Relaxed structures: Cmcm CaSO4(010) on Pca21 HfO2(100)

1 cell of CaSO4(010) on 2 of HfO2(100), with [100] along [011]; the film is strained by +2.5% and +1.8% in the plane and −0.8% along its normal. The learned potential PET-MAD placed the film on the substrate, for up to three pairs of terminations. DFT then relaxed up to 6 Å on each side of the interface, with the rest of the substrate held and the rest of the film rigid, and the same atoms of each slab alone.

The interface (12 Ca, 28 Hf, 104 O and 12 S atoms), relaxed in r2SCAN+rVV10:
156
Lattice="5.0147 5.0371 0 -5.0147 5.0371 0 0 0 50.4" pbc="T T F"
O 0.014 3.817 6.672
O 0.014 8.854 6.672
O -2.552 6.164 6.858
O 2.463 6.164 6.858
Hf 1.203 2.534 7.607
Hf 1.203 7.571 7.607
Hf -1.223 4.989 7.788
Hf 3.792 4.989 7.788
O -2.295 3.434 8.475
O 2.72 3.434 8.475
O 0.083 1.286 8.723
O 0.083 6.323 8.723
O 0.109 3.794 9.262
O 0.11 8.831 9.262
O -2.277 5.881 9.601
O 2.738 5.881 9.601
Hf -1.196 2.518 10.197
Hf -1.197 7.554 10.197
Hf -3.836 5.009 10.522
Hf 1.179 5.009 10.522
O -2.835 3.27 11.094
O 2.18 3.27 11.094
O -0.183 1.26 11.514
O -0.183 6.297 11.514
O -0.191 3.772 11.821
O -0.191 8.809 11.821
O -2.869 5.731 12.309
O 2.146 5.731 12.309
Hf 1.165 2.522 12.827
Hf 1.165 7.559 12.827
Hf -1.165 5.04 13.168
Hf 3.85 5.04 13.168
O -2.146 3.213 13.686
O 2.869 3.213 13.686
O 0.203 1.261 14.223
O 0.203 6.298 14.223
O 0.203 3.779 14.383
O 0.203 8.816 14.383
O -2.146 5.731 14.92
O 2.869 5.731 14.92
Hf -1.165 2.521 15.438
Hf -1.165 7.559 15.438
Hf -3.849 5.04 15.779
Hf 1.165 5.04 15.779
O -2.869 3.213 16.297
O 2.146 3.213 16.297
O -0.203 1.261 16.835
O -0.203 6.298 16.835
O -0.203 3.779 16.994
O -0.203 8.816 16.994
O -2.869 5.731 17.531
O 2.146 5.731 17.531
Hf 1.165 2.522 18.049
Hf 1.165 7.559 18.049
Hf -1.165 5.04 18.39
Hf 3.85 5.04 18.39
O -2.146 3.213 18.909
O 2.869 3.213 18.909
O 0.202 1.25 19.398
O 0.198 6.291 19.407
O 0.191 3.777 19.669
O 0.183 8.819 19.697
O 2.852 5.764 20.136
O -2.162 5.766 20.153
Hf -1.167 2.5 20.682
Hf -1.18 7.54 20.69
Hf -3.823 5.034 21.038
Hf 1.181 5.036 21
O -2.796 3.276 21.572
O 2.233 3.304 21.591
O -0.119 1.285 21.947
O -0.141 6.308 21.974
O -0.105 3.828 22.417
O -0.078 8.874 22.485
O 2.206 5.85 22.748
O -2.777 5.848 22.833
Hf 1.175 2.461 23.395
Hf 1.254 7.537 23.385
Hf 3.718 4.991 23.639
Hf -1.11 5.117 23.633
O 2.717 3.369 24.271
O -2.281 3.507 24.291
O -0.172 1.376 24.501
O -0.151 6.632 24.537
O 0.342 4.091 25.307
O 2.256 5.672 25.55
Ca -1.277 2.384 26.327
S 1.275 4.812 26.266
O -3.021 3.946 26.757
O 0.208 0.55 26.899
O 1.983 3.815 27.091
O 0.443 5.623 27.177
S -3.855 4.767 27.638
Ca -1.241 7.298 27.624
O -2.97 5.633 28.483
O -0.477 3.124 28.57
O 2.838 6.459 28.577
O 0.389 8.9 28.56
S -1.316 2.259 29.441
Ca 1.207 4.758 29.411
O 2.849 3.052 29.706
O -0.435 6.464 29.72
O -0.466 1.415 30.313
O -2.135 3.098 30.347
Ca -3.805 4.773 30.637
S -1.302 7.282 30.608
O -2.107 6.394 31.476
O -0.504 8.174 31.477
O 0.402 3.881 31.632
O 2.001 5.654 31.631
Ca -1.307 2.249 32.479
S 1.202 4.767 32.501
O 0.32 0.523 32.787
O -2.933 3.972 32.789
O 2.086 3.973 33.38
O 0.32 5.562 33.378
S -3.813 4.767 33.672
Ca -1.307 7.285 33.689
O -3.011 5.656 34.542
O 0.4 8.913 34.54
O -0.507 3.135 34.695
O 2.909 6.399 34.696
Ca 1.201 4.768 35.544
S -1.306 2.249 35.565
O 2.827 3.042 35.851
O -0.426 6.49 35.853
O -0.422 1.455 36.445
O -2.188 3.044 36.442
S -1.306 7.285 36.736
Ca -3.814 4.766 36.753
O -2.107 6.394 37.604
O -0.504 8.174 37.606
O 0.402 3.881 37.761
O 2.001 5.654 37.76
S 1.202 4.767 38.623
Ca -1.306 2.25 38.672
O 0.366 0.574 38.921
O -2.98 3.919 38.92
O 2.075 3.962 39.512
O 0.329 5.572 39.512
S -3.814 4.764 39.805
Ca -1.307 7.284 39.871
O -2.966 5.603 40.68
O 0.352 8.961 40.679
O -0.454 3.087 40.953
O 2.854 6.446 40.955
Ca 1.2 4.767 41.57
S -1.306 2.248 41.858
O 2.851 3.091 42.008
O -0.453 6.437 42.007
O -0.457 1.385 42.693
O -2.154 3.111 42.694
Ca -3.815 4.767 42.85
S -1.307 7.284 42.916
O -2.172 6.407 43.713
O -0.439 8.162 43.709

The strained slab of Cmcm CaSO4(010) alone (12 Ca, 48 O and 12 S atoms), relaxed in r2SCAN+rVV10:
72
Lattice="5.0147 5.0371 0 -5.0147 5.0371 0 0 0 32" pbc="T T F"
O 0.325 3.889 6.91
O 2.062 5.64 6.905
S 1.194 4.766 7.702
Ca -1.311 2.247 7.768
O 0.353 0.594 7.923
O -2.969 3.901 7.925
O 2.05 3.92 8.611
O 0.342 5.615 8.611
S -3.817 4.765 8.76
Ca -1.313 7.285 9.051
O -2.964 5.601 9.666
O 0.341 8.965 9.662
O -0.46 3.088 9.939
O 2.86 6.442 9.936
Ca 1.197 4.768 10.75
S -1.309 2.246 10.812
O 2.831 3.052 11.11
O -0.436 6.481 11.108
O -0.475 1.401 11.697
O -2.146 3.091 11.695
Ca -3.817 4.767 11.944
S -1.309 7.284 11.999
O -2.111 6.393 12.857
O -0.508 8.174 12.859
O 0.398 3.88 13.014
O 1.997 5.653 13.013
Ca -1.311 2.249 13.861
S 1.198 4.767 13.883
O 0.316 0.523 14.168
O -2.937 3.971 14.171
O 2.082 3.973 14.762
O 0.315 5.562 14.76
S -3.817 4.766 15.054
Ca -1.311 7.284 15.071
O -3.015 5.655 15.924
O 0.396 8.912 15.922
O -0.511 3.134 16.077
O 2.905 6.399 16.078
S -1.31 2.248 16.947
Ca 1.197 4.767 16.925
O 2.823 3.041 17.233
O -0.43 6.49 17.235
O -0.426 1.454 17.826
O -2.192 3.043 17.824
Ca -3.818 4.766 18.135
S -1.31 7.285 18.118
O -2.111 6.393 18.986
O -0.508 8.174 18.988
O 0.398 3.88 19.142
O 1.997 5.653 19.141
S 1.198 4.767 20.004
Ca -1.31 2.249 20.054
O 0.362 0.573 20.302
O -2.984 3.918 20.302
O 2.071 3.962 20.894
O 0.325 5.572 20.894
S -3.818 4.763 21.186
Ca -1.311 7.284 21.253
O -2.97 5.602 22.061
O 0.348 8.961 22.06
O -0.458 3.086 22.335
O 2.85 6.445 22.337
Ca 1.196 4.766 22.951
S -1.31 2.247 23.24
O 2.847 3.091 23.39
O -0.457 6.436 23.389
O -0.461 1.385 24.075
O -2.158 3.11 24.076
Ca -3.819 4.766 24.232
S -1.311 7.283 24.298
O -2.176 6.406 25.095
O -0.443 8.161 25.091
